Relaxed structures from a DFT study of Hf(NEtMe)4 adsorbed on Si(111), with one CH3 on each top Si atom

They can include metastable forms and reference structures, such as a clean host or a free molecule. Learned potentials proposed many of the starting structures, and made any amorphous part.

A slab (C24H80HfN4Si72), relaxed in r2SCAN+rVV10 with the first 36 atoms held:
181
Lattice="13.3149 0 0 -6.6574 11.531 0 0 0 35" pbc="T T F"
H 4.44 0.003 5
H 11.097 0.003 5
H 1.111 1.925 5
H 7.769 1.925 5
H -2.217 3.847 5
H 4.44 3.847 5
H 1.111 5.769 5
H 7.769 5.769 5
H -2.217 7.69 5
H 4.44 7.69 5
H -5.546 9.612 5
H 1.111 9.612 5
Si 4.438 0 6.495
Si 11.096 0 6.495
Si 1.11 1.922 6.495
Si 7.767 1.922 6.495
Si -2.219 3.844 6.495
Si 4.438 3.844 6.495
Si 1.11 5.766 6.495
Si 7.767 5.766 6.495
Si -2.219 7.687 6.495
Si 4.438 7.687 6.495
Si -5.548 9.609 6.495
Si 1.11 9.609 6.495
Si 0 0 7.28
Si 6.657 0 7.28
Si 3.329 1.922 7.28
Si 9.986 1.922 7.28
Si 0 3.844 7.28
Si 6.657 3.844 7.28
Si -3.329 5.766 7.28
Si 3.329 5.766 7.28
Si 0 7.687 7.28
Si 6.657 7.687 7.28
Si -3.329 9.609 7.28
Si 3.329 9.609 7.28
Si -0.001 0 9.628
Si 6.658 -0.001 9.628
Si 3.328 1.923 9.627
Si 9.986 1.923 9.629
Si -0.001 3.844 9.63
Si 6.658 3.844 9.629
Si -3.328 5.766 9.628
Si 3.328 5.766 9.629
Si 0 7.687 9.629
Si 6.657 7.688 9.628
Si -3.329 9.609 9.628
Si 3.327 9.61 9.628
Si 2.219 0 10.409
Si 8.877 0.001 10.414
Si -1.11 1.923 10.414
Si 5.548 1.921 10.409
Si 2.219 3.845 10.415
Si 8.877 3.845 10.414
Si -1.11 5.766 10.416
Si 5.548 5.767 10.414
Si -4.438 7.686 10.412
Si 2.219 7.688 10.414
Si -1.11 9.609 10.414
Si 5.546 9.61 10.412
Si 8.877 0 12.764
Si -1.109 1.921 12.764
Si 5.549 1.922 12.757
Si 2.219 3.843 12.765
Si 8.878 3.845 12.764
Si -1.112 5.767 12.768
Si 5.549 5.767 12.763
Si -4.437 7.685 12.761
Si 2.218 7.688 12.764
Si -1.111 9.611 12.764
Si 5.543 9.609 12.76
Si -4.437 11.529 12.757
Si 7.767 1.924 13.548
Si 4.442 3.843 13.547
Si 7.764 9.607 13.54
Si 4.437 0.003 13.551
Si 11.096 0.001 13.556
Si 1.112 1.917 13.55
Si -2.218 3.843 13.558
Si 1.108 5.767 13.554
Si 7.767 5.766 13.556
Si -2.22 7.69 13.559
Si 4.437 7.687 13.555
Si 1.109 9.611 13.553
C 7.759 9.61 15.443
C 11.091 -0.001 15.463
C 1.101 1.916 15.454
C 7.752 1.924 15.454
C 4.448 3.824 15.451
C 11.094 3.842 15.465
C 1.115 5.773 15.459
C 7.767 5.767 15.463
C -2.227 7.692 15.466
C 4.438 7.685 15.462
C 1.098 9.611 15.459
C -2.227 11.522 15.456
H 0.298 1.285 15.841
H 6.908 1.342 15.829
H 0.943 2.926 15.834
H 7.66 2.938 15.847
H 3.648 3.188 15.833
H 5.394 3.438 15.835
H 2.061 5.388 15.843
H 0.981 6.784 15.849
H 0.275 9.004 15.841
H 6.952 8.99 15.838
H -4.613 9.224 15.835
H -5.691 10.621 15.829
H 0.976 10.623 15.85
H -3.044 10.902 15.831
H -1.292 11.113 15.845
H 4.308 0.994 15.87
H 10.977 1.012 15.854
H 8.668 1.488 15.86
H 2.044 1.551 15.868
H 10.273 3.236 15.853
H -1.288 3.434 15.858
H 4.301 4.826 15.859
H -2.336 4.854 15.856
H 0.313 5.149 15.86
H 6.942 5.167 15.853
H 8.698 5.354 15.854
H 7.659 6.781 15.853
H -3.05 7.089 15.854
H 3.62 7.076 15.852
H -1.295 7.285 15.863
H 5.373 7.279 15.852
H -2.341 8.706 15.855
H 4.321 8.697 15.855
H 2.029 9.206 15.86
H 3.611 10.926 15.851
H 5.366 11.121 15.858
H 2.056 3.861 17.609
H 6.603 0.248 17.765
H -4.351 11.162 17.898
H -1.87 10.069 18.038
H 0.285 2.439 18.23
H 6.174 2.674 18.345
H 3.659 3.649 18.283
H -0.271 9.382 18.347
H -4.219 9.455 18.31
C 2.6 3.707 18.554
H -5.755 10.311 18.551
C -4.66 10.407 18.635
C -1.009 10.099 18.71
C -0.415 11.493 18.767
H 2.735 5.835 18.954
N 2.194 2.445 19.145
C 0.75 2.306 19.219
N 5.309 0.95 19.257
C 5.914 2.268 19.335
H 0.483 11.482 19.409
C 2.385 4.926 19.45
H 0.482 1.308 19.578
H 1.33 5.066 19.691
H -1.347 9.777 19.697
H 5.23 2.99 19.809
H 6.829 2.262 19.945
H 0.28 3.032 19.898
Hf 3.414 1.034 20.006
N -4.252 10.808 19.967
H -4.269 8.019 20.114
H 2.933 4.81 20.388
H 7.471 9.826 20.913
C -4.108 8.559 21.049
C -4.752 9.943 21.018
H -3.031 8.643 21.21
H -4.53 7.957 21.856
N 3.607 1.48 21.979
H -4.577 10.44 21.977
H 5.653 1.146 22.109
H 1.638 2.202 22.054
C 2.494 2.044 22.718
C 4.806 1.314 22.783
H 2.752 3.02 23.156
H -2.091 10.745 23.241
H 5.019 2.246 23.332
H 2.153 1.395 23.535
C 4.731 0.154 23.773
H 5.659 0.069 24.343
H 3.916 0.285 24.487

A slab (C24H80HfN4Si72), relaxed in r2SCAN+rVV10 with the first 36 atoms held:
181
Lattice="13.3149 0 0 -6.6574 11.531 0 0 0 35" pbc="T T F"
H 4.44 0.003 5
H 11.097 0.003 5
H 1.111 1.925 5
H 7.769 1.925 5
H -2.217 3.847 5
H 4.44 3.847 5
H 1.111 5.769 5
H 7.769 5.769 5
H -2.217 7.69 5
H 4.44 7.69 5
H -5.546 9.612 5
H 1.111 9.612 5
Si 4.438 0 6.495
Si 11.096 0 6.495
Si 1.11 1.922 6.495
Si 7.767 1.922 6.495
Si -2.219 3.844 6.495
Si 4.438 3.844 6.495
Si 1.11 5.766 6.495
Si 7.767 5.766 6.495
Si -2.219 7.687 6.495
Si 4.438 7.687 6.495
Si -5.548 9.609 6.495
Si 1.11 9.609 6.495
Si 0 0 7.28
Si 6.657 0 7.28
Si 3.329 1.922 7.28
Si 9.986 1.922 7.28
Si 0 3.844 7.28
Si 6.657 3.844 7.28
Si -3.329 5.766 7.28
Si 3.329 5.766 7.28
Si 0 7.687 7.28
Si 6.657 7.687 7.28
Si -3.329 9.609 7.28
Si 3.329 9.609 7.28
Si 0 0.001 9.627
Si 6.657 0.001 9.629
Si 3.329 1.923 9.629
Si 9.985 1.923 9.627
Si 0.001 3.846 9.627
Si 6.658 3.845 9.629
Si -3.329 5.767 9.63
Si 3.33 5.768 9.628
Si 0 7.689 9.629
Si 6.658 7.688 9.629
Si -3.327 9.608 9.628
Si 3.329 9.61 9.63
Si 8.876 0.001 10.413
Si -1.111 1.924 10.407
Si 5.548 1.924 10.414
Si 2.221 3.846 10.411
Si 8.877 3.845 10.415
Si -1.109 5.766 10.415
Si 5.548 5.766 10.414
Si -4.438 7.689 10.417
Si 2.219 7.689 10.415
Si -1.108 9.611 10.415
Si 5.549 9.61 10.414
Si -4.437 11.53 10.409
Si 8.875 0.001 12.764
Si -1.111 1.925 12.753
Si 5.548 1.924 12.765
Si 2.221 3.846 12.759
Si 8.878 3.844 12.766
Si -1.109 5.765 12.765
Si 5.549 5.763 12.764
Si -4.439 7.69 12.768
Si 2.219 7.687 12.765
Si -1.108 9.611 12.766
Si 5.549 9.611 12.763
Si -4.436 11.528 12.757
Si 11.097 0.005 13.545
Si 1.11 1.921 13.532
Si 4.44 7.687 13.548
Si 4.438 0.003 13.553
Si 7.767 1.923 13.556
Si -2.218 3.844 13.556
Si 4.437 3.844 13.558
Si 1.111 5.764 13.557
Si 7.768 5.766 13.554
Si -2.217 7.689 13.552
Si -5.548 9.613 13.562
Si 1.112 9.61 13.558
C 11.108 0.018 15.45
C 1.11 1.915 15.431
C 4.423 0.009 15.459
C 7.764 1.92 15.463
C -2.216 3.838 15.463
C 4.435 3.846 15.466
C 1.114 5.758 15.464
C 7.76 5.771 15.459
C -2.213 7.686 15.457
C 4.439 7.699 15.453
C -5.546 9.616 15.469
C 1.114 9.616 15.466
H 4.33 1.026 15.847
H 10.974 1.029 15.839
H 0.312 1.283 15.824
H 2.055 1.539 15.825
H 0.963 2.924 15.823
H 7.632 6.785 15.844
H -3.02 7.063 15.847
H -1.271 7.298 15.849
H 4.315 8.717 15.827
H -3.078 10.96 15.84
H 5.4 11.168 15.83
H 6.942 1.316 15.851
H 8.697 1.51 15.855
H 7.651 2.933 15.854
H 3.612 3.247 15.86
H 10.273 3.239 15.852
H -1.286 3.42 15.853
H 5.367 3.435 15.857
H -2.321 4.85 15.857
H 4.327 4.861 15.855
H 0.292 5.154 15.854
H 6.944 5.16 15.85
H 2.047 5.346 15.851
H 8.697 5.378 15.86
H 1.004 6.77 15.858
H 3.623 7.093 15.853
H 5.376 7.307 15.852
H -2.351 8.695 15.851
H 0.301 9.004 15.859
H 6.964 8.992 15.863
H -4.604 9.223 15.858
H 2.053 9.22 15.857
H -5.674 10.624 15.869
H 0.99 10.629 15.852
H 3.651 10.923 15.852
H -1.318 11.107 15.865
H -4.399 7.751 17.682
H 5.507 9.925 17.848
H -3.171 9.848 17.901
H -0.22 2.109 17.953
H 2.917 1.48 18.148
H 1.909 2.93 18.146
H 6.499 7.548 18.273
H 4.368 8.657 18.306
H 3.897 10.368 18.409
H 11.964 0.932 18.617
H 7.367 6.047 18.607
C 4.724 9.663 18.577
C 8.598 7.811 18.736
C 2.506 2.272 18.78
C -0.517 1.59 18.874
C 7.271 7.094 18.899
C -3.465 9.828 18.962
H 3.335 2.859 19.182
N -4.756 9.194 19.16
H -3.939 7.275 19.307
H -3.474 10.867 19.308
N 0.566 0.832 19.469
H -2.667 9.306 19.512
H -0.902 2.357 19.567
C 1.667 1.675 19.908
H 6.925 7.131 19.935
N 5.255 9.7 19.924
Hf 7.154 10.392 20.048
H 2.497 10.147 20.245
H 1.279 2.495 20.537
H 2.321 1.085 20.564
H 4.009 8.186 20.666
C 4.339 9.204 20.933
C 3.112 10.088 21.145
H 3.417 11.101 21.414
H 4.89 9.119 21.874
H 2.486 9.691 21.947
H -4.052 9.059 21.972
N -5.662 10.361 22.011
H 12.96 0.42 22.261
C -4.683 9.556 22.716
C -6.359 11.309 22.863
H 7.389 7.819 23.057
H -4.022 10.21 23.309
H 1.002 0.436 23.395
C 8.021 8.498 23.632
H 6.321 10.822 23.616
H -4.512 7.911 24.119
H 7.41 8.949 24.416

A slab (C24H80HfN4Si72), relaxed in r2SCAN+rVV10 with the first 36 atoms held:
181
Lattice="13.3149 0 0 -6.6574 11.531 0 0 0 35" pbc="T T F"
H 4.44 0.003 5
H 11.097 0.003 5
H 1.111 1.925 5
H 7.769 1.925 5
H -2.217 3.847 5
H 4.44 3.847 5
H 1.111 5.769 5
H 7.769 5.769 5
H -2.217 7.69 5
H 4.44 7.69 5
H -5.546 9.612 5
H 1.111 9.612 5
Si 4.438 0 6.495
Si 11.096 0 6.495
Si 1.11 1.922 6.495
Si 7.767 1.922 6.495
Si -2.219 3.844 6.495
Si 4.438 3.844 6.495
Si 1.11 5.766 6.495
Si 7.767 5.766 6.495
Si -2.219 7.687 6.495
Si 4.438 7.687 6.495
Si -5.548 9.609 6.495
Si 1.11 9.609 6.495
Si 0 0 7.28
Si 6.657 0 7.28
Si 3.329 1.922 7.28
Si 9.986 1.922 7.28
Si 0 3.844 7.28
Si 6.657 3.844 7.28
Si -3.329 5.766 7.28
Si 3.329 5.766 7.28
Si 0 7.687 7.28
Si 6.657 7.687 7.28
Si -3.329 9.609 7.28
Si 3.329 9.609 7.28
Si -0.001 0 9.628
Si 6.658 0.001 9.628
Si 3.33 1.924 9.628
Si 9.985 1.923 9.63
Si 0 3.844 9.627
Si 6.658 3.844 9.63
Si -3.329 5.765 9.629
Si 3.329 5.767 9.63
Si 0.001 7.687 9.629
Si 6.657 7.688 9.627
Si -3.328 9.61 9.628
Si 3.327 9.61 9.629
Si 2.22 0.002 10.408
Si 8.876 0.001 10.415
Si -1.11 1.923 10.413
Si 5.548 1.921 10.415
Si 2.219 3.845 10.413
Si 8.876 3.844 10.418
Si -1.109 5.764 10.413
Si 5.549 5.767 10.415
Si -4.438 7.687 10.411
Si 2.22 7.688 10.418
Si -1.108 9.61 10.411
Si 5.547 9.609 10.411
Si 2.22 0.002 12.755
Si 8.874 0.001 12.765
Si -1.107 1.922 12.762
Si 5.546 1.918 12.765
Si 2.219 3.844 12.762
Si 8.876 3.843 12.77
Si -1.107 5.761 12.763
Si 5.55 5.768 12.765
Si -4.437 7.686 12.759
Si 2.22 7.687 12.769
Si -1.108 9.609 12.759
Si 5.547 9.609 12.759
Si 11.095 0.001 13.548
Si 4.439 3.845 13.547
Si -2.216 7.685 13.542
Si -5.546 9.611 13.54
Si 1.113 1.921 13.554
Si 7.764 1.922 13.56
Si -2.218 3.841 13.558
Si 1.111 5.764 13.558
Si 7.768 5.768 13.558
Si 4.441 7.689 13.559
Si 1.109 9.61 13.557
Si -2.223 11.525 13.552
C -2.224 7.688 15.446
C -5.55 9.633 15.443
C 1.096 1.923 15.46
C 7.756 1.925 15.468
C 4.433 3.838 15.451
C 11.097 3.837 15.465
C 1.108 5.762 15.465
C 7.766 5.783 15.466
C 4.447 7.693 15.466
C 1.103 9.616 15.464
C -2.234 11.521 15.456
C 4.442 11.527 15.454
H 4.284 1 15.845
H 0.248 1.347 15.835
H 1.001 2.94 15.846
H 3.624 3.211 15.83
H 5.373 3.446 15.843
H 7.656 6.801 15.846
H -3.019 7.048 15.832
H -1.276 7.325 15.848
H -2.39 8.696 15.829
H 6.942 9.034 15.839
H -5.667 10.653 15.811
H 3.626 10.919 15.847
H 5.379 11.117 15.835
H 10.989 1.007 15.852
H 6.926 1.332 15.857
H 2.006 1.49 15.881
H 8.684 1.507 15.864
H 7.653 2.94 15.855
H 10.278 3.229 15.852
H -1.283 3.429 15.855
H -2.333 4.848 15.859
H 4.295 4.845 15.851
H 0.285 5.16 15.854
H 6.942 5.186 15.862
H 2.04 5.351 15.857
H 8.697 5.376 15.864
H 0.997 6.776 15.856
H 3.634 7.081 15.861
H 5.387 7.296 15.855
H 4.325 8.706 15.855
H 0.279 9.014 15.854
H -4.619 9.237 15.852
H 2.034 9.207 15.86
H 0.988 10.63 15.85
H -3.042 10.903 15.852
H -1.292 11.137 15.852
H -4.19 7.896 17.707
H -6.334 11.523 17.794
H 4.568 2.193 17.867
H 2.428 3.102 17.987
H -2.019 9.243 18.119
H 6.886 8.932 18.197
H 4.848 0.538 18.36
H 12.444 1.129 18.403
H 5.424 10.921 18.374
H 6.905 7.196 18.531
C 12.873 0.13 18.571
C 4.441 1.494 18.707
C -4.486 8.148 18.738
C 7.315 8.16 18.84
N 3.023 1.337 18.999
C 2.321 2.61 18.966
H 1.252 2.464 19.145
C -2.439 9.343 19.131
N -3.89 9.403 19.14
H -4.084 7.335 19.367
H 6.317 2.114 19.613
H -2.005 10.252 19.572
H 2.683 3.322 19.723
H -2.067 8.499 19.732
C 5.268 1.986 19.895
H 6.992 8.36 19.864
Hf -4.508 11.209 19.858
N -6.515 11.492 19.885
H 11.368 1.782 20.318
H 4.902 2.946 20.264
H 5.215 1.269 20.717
H 5.02 10.856 20.791
C 12.501 0.036 20.972
C 11.919 1.43 21.192
H -0.597 2.146 21.402
N -3.964 11.193 21.813
H 2.369 1.737 21.872
H -3.266 9.244 21.938
H 6.347 11.241 21.887
H 11.229 1.429 22.039
C 2.654 0.918 22.54
C -3.491 10.077 22.612
H 3.638 1.172 22.964
H -2.545 10.349 23.108
H 7.896 9.284 23.188
H 1.929 0.91 23.365
C -4.489 9.6 23.665
H -4.084 8.753 24.224
H -4.725 10.387 24.382

A slab (C24H80HfN4Si72), relaxed in r2SCAN+rVV10 with the first 36 atoms held:
181
Lattice="13.3149 0 0 -6.6574 11.531 0 0 0 35" pbc="T T F"
H 4.44 0.003 5
H 11.097 0.003 5
H 1.111 1.925 5
H 7.769 1.925 5
H -2.217 3.847 5
H 4.44 3.847 5
H 1.111 5.769 5
H 7.769 5.769 5
H -2.217 7.69 5
H 4.44 7.69 5
H -5.546 9.612 5
H 1.111 9.612 5
Si 4.438 0 6.495
Si 11.096 0 6.495
Si 1.11 1.922 6.495
Si 7.767 1.922 6.495
Si -2.219 3.844 6.495
Si 4.438 3.844 6.495
Si 1.11 5.766 6.495
Si 7.767 5.766 6.495
Si -2.219 7.687 6.495
Si 4.438 7.687 6.495
Si -5.548 9.609 6.495
Si 1.11 9.609 6.495
Si 0 0 7.28
Si 6.657 0 7.28
Si 3.329 1.922 7.28
Si 9.986 1.922 7.28
Si 0 3.844 7.28
Si 6.657 3.844 7.28
Si -3.329 5.766 7.28
Si 3.329 5.766 7.28
Si 0 7.687 7.28
Si 6.657 7.687 7.28
Si -3.329 9.609 7.28
Si 3.329 9.609 7.28
Si 0 -0.001 9.628
Si 6.657 0 9.63
Si 3.327 1.922 9.628
Si 9.985 1.922 9.628
Si 0 3.845 9.629
Si 6.655 3.844 9.628
Si -3.329 5.766 9.627
Si 3.329 5.768 9.629
Si -0.001 7.689 9.63
Si 6.657 7.688 9.629
Si -3.329 9.61 9.63
Si 3.328 9.61 9.628
Si 2.219 0.001 10.415
Si 8.877 0 10.415
Si -1.11 1.921 10.41
Si 5.545 1.922 10.413
Si 2.219 3.846 10.411
Si 8.875 3.845 10.408
Si -1.11 5.767 10.413
Si 5.547 5.766 10.416
Si -4.438 7.687 10.412
Si 2.219 7.689 10.415
Si -1.11 9.61 10.418
Si 5.546 9.61 10.413
Si 2.216 0.001 12.765
Si 8.878 -0.001 12.766
Si 5.543 1.922 12.763
Si 12.203 1.921 12.758
Si 2.219 3.845 12.76
Si 8.874 3.845 12.756
Si -1.11 5.766 12.763
Si 5.547 5.766 12.767
Si -4.437 7.682 12.762
Si 2.218 7.69 12.766
Si -1.111 9.61 12.771
Si 5.544 9.61 12.762
Si 1.105 1.926 13.549
Si 7.764 1.923 13.542
Si 11.093 3.842 13.544
Si 7.766 9.603 13.542
Si 4.435 0.001 13.559
Si 11.098 0.003 13.56
Si 4.436 3.844 13.556
Si 1.11 5.767 13.55
Si 7.767 5.763 13.556
Si -2.219 7.686 13.559
Si 4.437 7.689 13.557
Si 1.11 9.612 13.561
C 7.766 1.936 15.445
C 11.077 3.823 15.448
C 7.761 9.609 15.446
C 4.429 0.003 15.466
C 1.106 1.955 15.454
C 4.432 3.845 15.463
C 1.099 5.766 15.456
C 7.767 5.761 15.463
C -2.221 7.678 15.466
C 4.437 7.69 15.464
C 1.115 9.618 15.468
C 4.451 11.529 15.467
H 6.962 1.317 15.848
H 2.053 1.579 15.844
H 8.711 1.553 15.834
H 7.636 2.95 15.828
H 0.974 2.973 15.823
H 10.259 3.203 15.817
H 0.265 5.173 15.834
H 0.994 6.78 15.849
H 6.948 8.998 15.842
H -4.614 9.223 15.845
H -5.684 10.625 15.819
H 4.304 1.015 15.857
H 10.989 1.005 15.873
H 0.305 1.34 15.871
H 3.61 3.242 15.852
H -1.306 3.421 15.85
H 5.365 3.437 15.857
H -2.37 4.829 15.851
H 4.318 4.859 15.852
H 6.938 5.167 15.852
H 2.022 5.343 15.858
H 8.694 5.339 15.856
H 7.666 6.775 15.855
H -3.037 7.064 15.853
H 3.616 7.087 15.855
H -1.284 7.274 15.855
H 5.371 7.282 15.855
H -2.342 8.688 15.862
H 4.325 8.704 15.854
H 0.294 9.016 15.864
H 2.049 9.21 15.858
H 1.005 10.633 15.855
H -3.044 10.922 15.854
H 3.638 10.914 15.856
H -1.292 11.135 15.861
H 5.39 11.126 15.852
H 1.881 0.197 17.662
H 9.288 0.619 17.811
H 0.138 3.884 17.913
H -1.065 5.181 17.958
H 9.798 3.094 18.115
H -6.352 11.067 18.068
H 8.088 2.695 18.372
H 2.51 2.35 18.539
H 4.368 10.392 18.47
C -5.445 11.498 18.506
C -0.376 4.585 18.577
C 9.441 1.072 18.804
C 9.1 2.549 18.755
H -4.548 9.55 18.82
H 0.386 5.273 18.97
N 0.859 1.193 19.192
N 10.791 0.826 19.257
C -4.776 10.451 19.395
C 4.394 10.938 19.426
H 8.729 0.557 19.474
C 2.001 2.047 19.468
N -1.087 3.864 19.611
H 9.151 2.992 19.753
H -3.84 10.821 19.816
Hf -0.912 1.862 19.944
H -2.52 5.372 19.883
H 5.391 10.769 19.862
H 1.681 2.966 19.975
H 2.75 1.57 20.116
H 3.67 10.466 20.106
H -5.433 10.174 20.223
C -1.862 4.726 20.487
H -0.372 6.268 20.879
H 10.788 4.098 21.093
C -1.019 5.583 21.429
H 10.325 1.533 22.023
N 12.402 1.573 21.968
H 1.158 1.292 22.142
H -0.391 4.942 22.051
H -1.657 6.183 22.081
C 11.165 1.469 22.726
C 0.269 1.342 22.775
H 11.096 0.473 23.197
H 0.202 0.389 23.324
H 11.071 3.536 23.38
H 0.442 2.133 23.518
C 10.991 2.534 23.807
H 10.013 2.439 24.284
H 11.748 2.44 24.587

A slab (C12H48Si72), relaxed in r2SCAN+rVV10 with the first 36 atoms held:
132
Lattice="13.3149 0 0 -6.6574 11.531 0 0 0 28" pbc="T T F"
H 4.44 0.003 5
H 11.097 0.003 5
H 1.111 1.925 5
H 7.769 1.925 5
H -2.217 3.847 5
H 4.44 3.847 5
H 1.111 5.769 5
H 7.769 5.769 5
H -2.217 7.69 5
H 4.44 7.69 5
H -5.546 9.612 5
H 1.111 9.612 5
Si 4.438 0 6.495
Si 11.096 0 6.495
Si 1.11 1.922 6.495
Si 7.767 1.922 6.495
Si -2.219 3.844 6.495
Si 4.438 3.844 6.495
Si 1.11 5.766 6.495
Si 7.767 5.766 6.495
Si -2.219 7.687 6.495
Si 4.438 7.687 6.495
Si -5.548 9.609 6.495
Si 1.11 9.609 6.495
Si 0 0 7.28
Si 6.657 0 7.28
Si 3.329 1.922 7.28
Si 9.986 1.922 7.28
Si 0 3.844 7.28
Si 6.657 3.844 7.28
Si -3.329 5.766 7.28
Si 3.329 5.766 7.28
Si 0 7.687 7.28
Si 6.657 7.687 7.28
Si -3.329 9.609 7.28
Si 3.329 9.609 7.28
Si 0.001 0.001 9.629
Si 6.658 0.001 9.629
Si 3.329 1.923 9.628
Si 9.987 1.923 9.628
Si 0.001 3.844 9.628
Si 6.658 3.844 9.629
Si -3.328 5.766 9.629
Si 3.329 5.766 9.628
Si 0.001 7.688 9.628
Si 6.658 7.688 9.629
Si -3.328 9.61 9.629
Si 3.33 9.61 9.628
Si 2.22 0.001 10.414
Si 8.877 0.001 10.413
Si -1.109 1.923 10.413
Si 5.549 1.923 10.414
Si 2.22 3.845 10.413
Si 8.877 3.845 10.413
Si -1.109 5.766 10.413
Si 5.549 5.766 10.413
Si -4.438 7.688 10.414
Si 2.22 7.688 10.413
Si -1.109 9.61 10.414
Si 5.549 9.61 10.414
Si 2.221 0.001 12.764
Si 8.878 0 12.763
Si -1.109 1.923 12.763
Si 5.549 1.923 12.764
Si 2.22 3.845 12.763
Si 8.878 3.844 12.763
Si -1.108 5.766 12.762
Si 5.549 5.767 12.763
Si -4.437 7.688 12.764
Si 2.221 7.688 12.762
Si -1.108 9.61 12.764
Si 5.55 9.61 12.763
Si 4.44 0.001 13.555
Si 11.097 0.001 13.553
Si 1.111 1.923 13.553
Si 7.768 1.922 13.553
Si -2.218 3.845 13.553
Si 4.439 3.845 13.553
Si 1.111 5.766 13.552
Si 7.768 5.766 13.554
Si -2.217 7.688 13.553
Si 4.44 7.689 13.553
Si -5.546 9.611 13.554
Si 1.112 9.61 13.553
C 4.445 0.005 15.461
C 11.1 0.002 15.459
C 1.114 1.923 15.459
C 7.773 1.92 15.46
C -2.218 3.846 15.459
C 4.436 3.851 15.46
C 1.108 5.766 15.458
C 7.767 5.764 15.46
C -2.214 7.688 15.46
C 4.44 7.691 15.459
C -5.543 9.61 15.461
C 1.116 9.608 15.459
H 4.335 1.019 15.85
H 10.987 1.015 15.849
H 2.047 1.512 15.847
H 8.712 1.521 15.847
H 1.005 2.936 15.849
H 10.277 3.241 15.849
H -1.284 3.438 15.85
H -2.333 4.859 15.848
H 4.326 4.865 15.846
H 0.286 5.162 15.846
H 6.948 5.157 15.85
H 2.04 5.356 15.85
H 0.996 6.779 15.848
H -1.281 7.277 15.848
H 5.372 7.278 15.849
H 4.333 8.705 15.848
H -4.608 9.202 15.849
H 2.052 9.2 15.846
H -1.278 11.127 15.85
H 5.377 11.125 15.848
H 0.293 1.321 15.851
H 6.96 1.306 15.852
H 7.65 2.93 15.852
H 3.612 3.251 15.85
H 5.367 3.44 15.854
H 8.702 5.359 15.851
H 7.651 6.776 15.851
H -3.035 7.085 15.852
H 3.616 7.092 15.851
H -2.323 8.7 15.851
H 0.298 9.002 15.851
H 6.953 9.006 15.854
H -5.654 10.623 15.852
H 1.003 10.62 15.851
H -3.033 10.934 15.856
H 3.623 10.928 15.851

The free adsorbate (C12H32HfN4), relaxed in r2SCAN+rVV10:
49
C12H32HfN4
Hf -0.062 0.193 -0.168
C -0.676 -3.801 0.744
C -1.453 -2.486 0.756
N -1.075 -1.565 -0.301
C -1.569 -1.959 -1.608
H -0.805 -4.336 -0.198
H 0.391 -3.612 0.882
H -1.015 -4.458 1.548
H -1.292 -1.989 1.717
H -2.531 -2.705 0.687
H -1.354 -1.18 -2.348
H -1.115 -2.887 -1.979
H -2.66 -2.104 -1.597
C 1.198 -0.69 3.663
C 1.265 0.439 2.637
N 0.066 0.575 1.827
C -1.067 1.1 2.563
H 1.026 -1.646 3.165
H 0.392 -0.533 4.382
H 2.133 -0.756 4.224
H 1.476 1.388 3.157
H 2.113 0.253 1.969
H -1.413 0.423 3.355
H -1.915 1.266 1.891
H -0.832 2.067 3.035
C 2.019 -2.026 -2.053
C 2.702 -0.731 -1.658
N 1.815 0.163 -0.949
C 2.445 1.439 -0.658
H 1.188 -1.832 -2.734
H 1.619 -2.54 -1.177
H 2.72 -2.694 -2.555
H 3.587 -0.952 -1.038
H 3.088 -0.232 -2.562
H 1.764 2.096 -0.093
H 2.727 1.983 -1.571
H 3.35 1.324 -0.044
C -0.847 4.056 -1.368
C -0.743 2.661 -1.979
N -1.216 1.594 -1.116
C -2.657 1.596 -0.944
H -0.446 4.809 -2.051
H -0.284 4.104 -0.433
H -1.882 4.324 -1.152
H 0.302 2.462 -2.238
H -1.302 2.643 -2.93
H -3.174 1.599 -1.915
H -3.025 2.461 -0.375
H -2.976 0.697 -0.409
